Relaxed structures: LaPtSbO6

One point defect at a time was put into LaPtSbO6: Sb vacancy; Pt vacancy; Sb interstitial. The perfect cell has 54 atoms. Its lattice was held, and the atoms relaxed.

LaPtSbO6 (P312), relaxed in r2SCAN+D3(BJ):
{"group": "P312", "cell": {"a": 5.264, "c": 5.187}, "sites": [["La", "1a", 0, 0, 0], ["O", "6l", 0.3659, 0.0026, 0.2889], ["Pt", "1d", "1/3", "2/3", 0.5], ["Sb", "1f", "2/3", "1/3", 0.5]]}

A neutral Sb vacancy in LaPtSbO6 (P312), 54-atom cell, spin-polarized, relaxed in PBEsol (doubtful):
{"group": "R32", "cell": {"a": 9.133, "c": 30.99}, "sites": [["La", "18f", 0.0019, 0.3192, 0.4178], ["O", "18f", 0.0863, 0.8773, 0.3676], ["O", "18f", 0.0896, 0.8785, 0.2015], ["O", "18f", 0.0916, 0.5728, 0.2043], ["O", "18f", 0.0919, 0.8761, 0.7033], ["O", "18f", 0.0936, 0.8804, 0.0351], ["O", "18f", 0.0988, 0.8821, 0.8678], ["Pt", "9d", 0, 0.6689, 0], ["Pt", "9e", 0, 0.6671, 0.5], ["Sb", "3a", 0, 0, 0], ["Sb", "6c", 0, 0, 0.1657], ["Sb", "6c", 0, 0, 0.3308]]}

A neutral Sb vacancy in LaPtSbO6 (P312), 54-atom cell, spin-polarized, relaxed in r2SCAN+D3(BJ):
{"group": "R32", "cell": {"a": 9.118, "c": 31.12}, "sites": [["La", "18f", 0.0018, 0.3261, 0.9168], ["O", "18f", 0.0871, 0.8788, 0.8679], ["O", "18f", 0.0875, 0.8781, 0.7016], ["O", "18f", 0.0895, 0.5688, 0.7036], ["O", "18f", 0.0903, 0.8782, 0.2026], ["O", "18f", 0.092, 0.8811, 0.535], ["O", "18f", 0.096, 0.8824, 0.3677], ["Pt", "9d", 0, 0.6686, 0], ["Pt", "9e", 0, 0.6681, 0.5], ["Sb", "3b", 0, 0, 0.5], ["Sb", "6c", 0, 0, 0.1681], ["Sb", "6c", 0, 0, 0.3342]]}

A neutral Pt vacancy in LaPtSbO6 (P312), 54-atom cell, spin-polarized, relaxed in r2SCAN:
{"group": "R32", "cell": {"a": 9.135, "c": 31.283}, "sites": [["La", "18f", 0.0058, 0.6983, 0.419], ["O", "18f", 0.0661, 0.2278, 0.5447], ["O", "18f", 0.0868, 0.2067, 0.3649], ["O", "18f", 0.0893, 0.2164, 0.7045], ["O", "18f", 0.0928, 0.2073, 0.1982], ["O", "18f", 0.0952, 0.2128, 0.0343], ["O", "18f", 0.1018, 0.2172, 0.8668], ["Pt", "3a", 0, 0, 0], ["Pt", "6c", 0, 0, 0.164], ["Pt", "6c", 0, 0, 0.3287], ["Sb", "9d", 0, 0.3289, 0], ["Sb", "9e", 0, 0.3241, 0.5]]}

A neutral Pt vacancy in LaPtSbO6 (P312), 54-atom cell, spin-polarized, relaxed in PBEsol:
{"group": "R32", "cell": {"a": 9.133, "c": 30.99}, "sites": [["La", "18f", 0.0037, 0.6961, 0.9196], ["O", "18f", 0.0654, 0.2263, 0.0453], ["O", "18f", 0.0892, 0.2063, 0.8651], ["O", "18f", 0.0904, 0.2149, 0.2047], ["O", "18f", 0.0942, 0.207, 0.6985], ["O", "18f", 0.0952, 0.2114, 0.5347], ["O", "18f", 0.1016, 0.2158, 0.3675], ["Pt", "3b", 0, 0, 0.5], ["Pt", "6c", 0, 0, 0.1711], ["Pt", "6c", 0, 0, 0.336], ["Sb", "9d", 0, 0.3244, 0], ["Sb", "9e", 0, 0.3294, 0.5]]}

A neutral Pt vacancy in LaPtSbO6 (P312), 54-atom cell, spin-polarized, relaxed in r2SCAN+D3(BJ):
{"group": "R32", "cell": {"a": 9.118, "c": 31.12}, "sites": [["La", "18f", 0.0068, 0.7008, 0.419], ["O", "18f", 0.0617, 0.2247, 0.5452], ["O", "18f", 0.0867, 0.2061, 0.3645], ["O", "18f", 0.0891, 0.217, 0.7052], ["O", "18f", 0.0945, 0.2072, 0.1975], ["O", "18f", 0.0961, 0.2132, 0.0344], ["O", "18f", 0.1012, 0.218, 0.8675], ["Pt", "3a", 0, 0, 0], ["Pt", "6c", 0, 0, 0.1632], ["Pt", "6c", 0, 0, 0.328], ["Sb", "9d", 0, 0.3284, 0], ["Sb", "9e", 0, 0.3237, 0.5]]}

A neutral Sb interstitial in LaPtSbO6 (P312), 54-atom cell, spin-polarized, relaxed in r2SCAN:
55
Lattice="-7.9107 4.5673 0 0 -9.1345 0 5.2738 0 10.4276" pbc="T T T"
O -6.601 1.841 0.985
O -0.762 -4.594 1.285
O -1.183 -1.729 1.268
O -3.489 -6.374 1.357
O -0.898 -7.524 1.456
O -5.841 -4.516 1.537
O -6.177 -1.699 1.482
O -3.691 -2.969 1.634
O -3.442 0.065 1.554
Sb -5.363 2.862 2.25
Sb -0.164 -3.043 2.343
Pt -0.01 -6.037 2.462
Pt -2.694 -1.499 2.545
Sb -2.522 1.487 2.622
Sb -5.312 -2.981 2.765
O 0.733 -4.438 3.437
O 0.716 -1.663 3.388
O -1.68 -6.105 3.55
O -1.751 -2.959 3.517
O -1.661 -0.072 3.509
O 0.855 -7.316 3.675
O -4.316 -1.543 3.723
O -3.8 1.263 4.139
O -4.996 -4.059 4.398
Pt -4.523 3.097 4.545
La 0.175 -0.027 5.132
La 2.506 -4.63 5.217
La -2.469 -4.312 5.244
O -0.585 -4.569 6.629
O -0.963 1.64 6.615
O 1.712 -6.31 6.743
O -0.967 -1.729 6.677
O -3.395 -0.04 6.704
O -3.641 2.968 6.717
O -3.626 -2.96 6.818
O 1.678 -2.891 6.76
O 1.806 -0.018 6.925
Sb -2.631 1.497 7.708
Pt -0.005 -6.125 7.762
Sb -0.002 -3.059 7.814
Pt -2.645 -1.533 7.816
Sb 2.623 -7.631 7.911
Pt 2.637 -1.54 7.898
O -1.738 2.95 8.749
O -1.855 0.022 8.813
O 3.59 -6.217 8.94
O 0.653 -4.604 8.896
O 3.664 -2.963 8.873
O -1.665 -2.934 8.895
O 0.971 -1.789 9.009
O 3.327 -0.006 9.021
O 0.921 1.676 8.956
La 2.557 -4.498 10.369
La -0.017 -0.078 10.37
La -2.603 4.512 10.391

A neutral Sb interstitial in LaPtSbO6 (P312), 54-atom cell, spin-polarized, relaxed in PBEsol:
55
Lattice="-7.9095 4.5665 0 0 -9.1331 0 5.273 0 10.3301" pbc="T T T"
O -3.529 -6.443 1.241
O -6.425 1.692 1.157
O -0.767 -4.587 1.315
O -1.093 -1.741 1.268
O -0.873 -7.48 1.414
O -5.949 -4.372 1.414
O -3.365 0.002 1.445
O -6.178 -1.576 1.529
O -3.657 -2.979 1.599
Sb -5.349 3.039 2.189
Sb -0.114 -3.055 2.398
Pt -0.024 -6.027 2.484
Pt -2.646 -1.516 2.508
Sb -2.536 1.47 2.539
Sb -5.304 -2.934 2.741
O 0.759 -1.651 3.428
O -1.726 -6.12 3.514
O 0.677 -4.476 3.541
O -1.736 -2.936 3.541
O -1.656 -0.069 3.471
O 0.855 -7.304 3.69
O -4.25 -1.524 3.694
O -3.926 1.219 3.953
O -4.953 -4.07 4.363
Pt -4.528 3.057 4.508
La 0.149 -0.018 5.088
La 2.517 -4.641 5.174
La -2.494 -4.345 5.177
O -0.637 -4.586 6.585
O -0.97 -1.705 6.618
O -3.394 -0.048 6.624
O -0.962 1.647 6.552
O -3.665 2.963 6.623
O 1.674 -6.301 6.656
O -3.615 -2.952 6.729
O 1.682 -2.907 6.674
O 1.796 -0.042 6.823
Sb -2.633 1.492 7.65
Pt -0.019 -6.124 7.7
Sb -0.01 -3.068 7.741
Pt -2.646 -1.533 7.74
Sb 2.61 -7.63 7.805
Pt 2.622 -1.551 7.806
O -1.734 2.946 8.719
O 0.675 -4.622 8.822
O 3.635 -2.96 8.798
O -1.681 -2.917 8.83
O -1.865 0.005 8.76
O 3.589 -6.217 8.853
O 0.983 -1.799 8.932
O 3.301 -0.023 8.918
O 0.899 1.659 8.855
La 2.591 -4.505 10.266
La 0.024 -0.087 10.262
La 5.231 -0.006 10.264

A neutral Sb interstitial in LaPtSbO6 (P312), 54-atom cell, spin-polarized, relaxed in r2SCAN+D3(BJ):
55
Lattice="-7.8967 4.5592 0 0 -9.1183 0 5.2645 0 10.3733" pbc="T T T"
O -6.609 1.87 0.939
O -1.199 -1.725 1.246
O -0.75 -4.588 1.254
O -0.893 -7.516 1.448
O -3.473 -6.357 1.353
O -5.814 -4.518 1.531
O -6.161 -1.71 1.468
O -3.686 -2.967 1.634
O -3.448 0.069 1.558
Sb -5.347 2.836 2.234
Sb -0.166 -3.032 2.31
Pt -0.006 -6.024 2.442
Pt -2.693 -1.496 2.537
Sb -2.512 1.486 2.616
Sb -5.305 -2.985 2.76
O 0.747 -4.42 3.398
O 0.713 -1.655 3.357
O -1.674 -6.082 3.532
O -1.742 -2.958 3.494
O -1.653 -0.074 3.496
O 0.851 -7.294 3.665
O -4.307 -1.553 3.724
O -3.775 1.26 4.142
O -5.011 -4.063 4.392
Pt -4.517 3.085 4.528
La 0.184 -0.033 5.106
La 2.486 -4.622 5.186
La -2.466 -4.3 5.217
O -0.568 -4.558 6.573
O -0.969 -1.729 6.634
O -0.963 1.64 6.56
O 1.716 -6.304 6.706
O 1.677 -2.879 6.724
O -3.395 -0.045 6.661
O -3.641 2.971 6.679
O -3.622 -2.964 6.791
O 1.792 -0.017 6.91
Pt -0.005 -6.114 7.711
Sb -2.627 1.494 7.654
Sb -0.003 -3.052 7.773
Pt -2.642 -1.531 7.776
Sb 2.618 -7.617 7.886
Pt 2.633 -1.536 7.87
O -1.741 2.954 8.684
O 3.665 -2.962 8.829
O -1.844 0.025 8.759
O 3.585 -6.201 8.904
O 0.645 -4.599 8.85
O -1.662 -2.929 8.852
O 0.913 1.682 8.922
O 0.971 -1.795 8.98
O 3.318 -0.005 8.998
La 2.541 -4.48 10.318
La -0.023 -0.075 10.321
La -2.579 4.492 10.344
